Relaxed structures: Ba4Hf3TiO12

In Ba4Hf3TiO12, every Ti atom was replaced by Zr, Sn or Pb. Each began in the structure of Ba4Hf3TiO12, and the atoms and the lattice relaxed within its symmetry.

Ba4Hf3TiO12 (Amm2), relaxed in r2SCAN (our DFT code):
{"group": "Amm2", "cell": {"a": 16.436, "b": 5.881, "c": 5.899}, "sites": [["Ba", "4c", 0.1272, 0, 0.9997], ["Ba", "4c", 0.3808, 0, 0.9894], ["Hf", "2a", 0, 0, 0.5002], ["Hf", "4c", 0.2543, 0, 0.4987], ["O", "4c", 0.1273, 0, 0.5018], ["O", "4c", 0.3822, 0, 0.5105], ["O", "4d", 0, 0.2499, 0.2506], ["O", "4e", 0.5, 0.238, 0.2628], ["O", "8f", 0.2539, 0.2496, 0.2503], ["Ti", "2b", 0.5, 0, 0.4648]]}

Ba4Hf3TiO12 (Amm2), relaxed in AM05 (VASP):
{"group": "Amm2", "cell": {"a": 16.342, "b": 5.844, "c": 5.862}, "sites": [["Ba", "4c", 0.1271, 0, 0.9995], ["Ba", "4c", 0.3806, 0, 0.9887], ["Hf", "2a", 0, 0, 0.5002], ["Hf", "4c", 0.2541, 0, 0.4986], ["O", "4c", 0.1272, 0, 0.5023], ["O", "4c", 0.3817, 0, 0.5112], ["O", "4d", 0, 0.2499, 0.2507], ["O", "4e", 0.5, 0.2394, 0.2617], ["O", "8f", 0.2537, 0.2497, 0.2504], ["Ti", "2b", 0.5, 0, 0.4655]]}

Ba4Hf3ZrO12 (P4/mmm), relaxed in r2SCAN (our DFT code):
{"group": "P4/mmm", "cell": {"a": 4.184, "c": 16.74}, "sites": [["Ba", "2h", 0.5, 0.5, 0.1247], ["Ba", "2h", 0.5, 0.5, 0.3743], ["Hf", "1a", 0, 0, 0], ["Hf", "2g", 0, 0, 0.2494], ["O", "2e", 0, 0.5, 0.5], ["O", "2f", 0, 0.5, 0], ["O", "2g", 0, 0, 0.1247], ["O", "2g", 0, 0, 0.374], ["O", "4i", 0, 0.5, 0.2495], ["Zr", "1b", 0, 0, 0.5]]}

Ba4Hf3ZrO12 (P4/mmm), relaxed in PBEsol (our DFT code):
{"group": "P4/mmm", "cell": {"a": 4.163, "c": 16.656}, "sites": [["Ba", "2h", 0.5, 0.5, 0.1248], ["Ba", "2h", 0.5, 0.5, 0.3745], ["Hf", "1a", 0, 0, 0], ["Hf", "2g", 0, 0, 0.2495], ["O", "2e", 0, 0.5, 0.5], ["O", "2f", 0, 0.5, 0], ["O", "2g", 0, 0, 0.1247], ["O", "2g", 0, 0, 0.3742], ["O", "4i", 0, 0.5, 0.2496], ["Zr", "1b", 0, 0, 0.5]]}

Ba4Hf3ZrO12 (P4/mmm), relaxed in AM05 (VASP):
{"group": "P4/mmm", "cell": {"a": 4.159, "c": 16.643}, "sites": [["Ba", "2h", 0.5, 0.5, 0.1246], ["Ba", "2h", 0.5, 0.5, 0.374], ["Hf", "1a", 0, 0, 0], ["Hf", "2g", 0, 0, 0.2492], ["O", "2e", 0, 0.5, 0.5], ["O", "2f", 0, 0.5, 0], ["O", "2g", 0, 0, 0.1246], ["O", "2g", 0, 0, 0.3737], ["O", "4i", 0, 0.5, 0.2493], ["Zr", "1b", 0, 0, 0.5]]}

Ba4Hf3SnO12 (P4/mmm), relaxed in r2SCAN (our DFT code):
{"group": "P4/mmm", "cell": {"a": 4.171, "c": 16.624}, "sites": [["Ba", "2h", 0.5, 0.5, 0.1258], ["Ba", "2h", 0.5, 0.5, 0.3772], ["Hf", "1a", 0, 0, 0], ["Hf", "2g", 0, 0, 0.251], ["O", "2e", 0, 0.5, 0.5], ["O", "2f", 0, 0.5, 0], ["O", "2g", 0, 0, 0.1258], ["O", "2g", 0, 0, 0.3767], ["O", "4i", 0, 0.5, 0.2508], ["Sn", "1b", 0, 0, 0.5]]}

Ba4Hf3SnO12 (P4/mmm), relaxed in PBEsol (our DFT code):
{"group": "P4/mmm", "cell": {"a": 4.154, "c": 16.551}, "sites": [["Ba", "2h", 0.5, 0.5, 0.1257], ["Ba", "2h", 0.5, 0.5, 0.377], ["Hf", "1a", 0, 0, 0], ["Hf", "2g", 0, 0, 0.2508], ["O", "2e", 0, 0.5, 0.5], ["O", "2f", 0, 0.5, 0], ["O", "2g", 0, 0, 0.1257], ["O", "2g", 0, 0, 0.3763], ["O", "4i", 0, 0.5, 0.2505], ["Sn", "1b", 0, 0, 0.5]]}

Ba4Hf3SnO12 (P4/mmm), relaxed in AM05 (VASP):
{"group": "P4/mmm", "cell": {"a": 4.15, "c": 16.54}, "sites": [["Ba", "2h", 0.5, 0.5, 0.1255], ["Ba", "2h", 0.5, 0.5, 0.3765], ["Hf", "1a", 0, 0, 0], ["Hf", "2g", 0, 0, 0.2505], ["O", "2e", 0, 0.5, 0.5], ["O", "2f", 0, 0.5, 0], ["O", "2g", 0, 0, 0.1255], ["O", "2g", 0, 0, 0.3757], ["O", "4i", 0, 0.5, 0.2502], ["Sn", "1b", 0, 0, 0.5]]}

Ba4Hf3PbO12 (P4/mmm), relaxed in PBEsol (our DFT code):
{"group": "P4/mmm", "cell": {"a": 4.186, "c": 16.732}, "sites": [["Ba", "2h", 0.5, 0.5, 0.124], ["Ba", "2h", 0.5, 0.5, 0.3727], ["Hf", "1a", 0, 0, 0], ["Hf", "2g", 0, 0, 0.2473], ["O", "2e", 0, 0.5, 0.5], ["O", "2f", 0, 0.5, 0], ["O", "2g", 0, 0, 0.1239], ["O", "2g", 0, 0, 0.3704], ["O", "4i", 0, 0.5, 0.2472], ["Pb", "1b", 0, 0, 0.5]]}

Ba4Hf3PbO12 (P4/mmm), relaxed in AM05 (VASP):
{"group": "P4/mmm", "cell": {"a": 4.181, "c": 16.725}, "sites": [["Ba", "2h", 0.5, 0.5, 0.1238], ["Ba", "2h", 0.5, 0.5, 0.3721], ["Hf", "1a", 0, 0, 0], ["Hf", "2g", 0, 0, 0.247], ["O", "2e", 0, 0.5, 0.5], ["O", "2f", 0, 0.5, 0], ["O", "2g", 0, 0, 0.1237], ["O", "2g", 0, 0, 0.3698], ["O", "4i", 0, 0.5, 0.2469], ["Pb", "1b", 0, 0, 0.5]]}
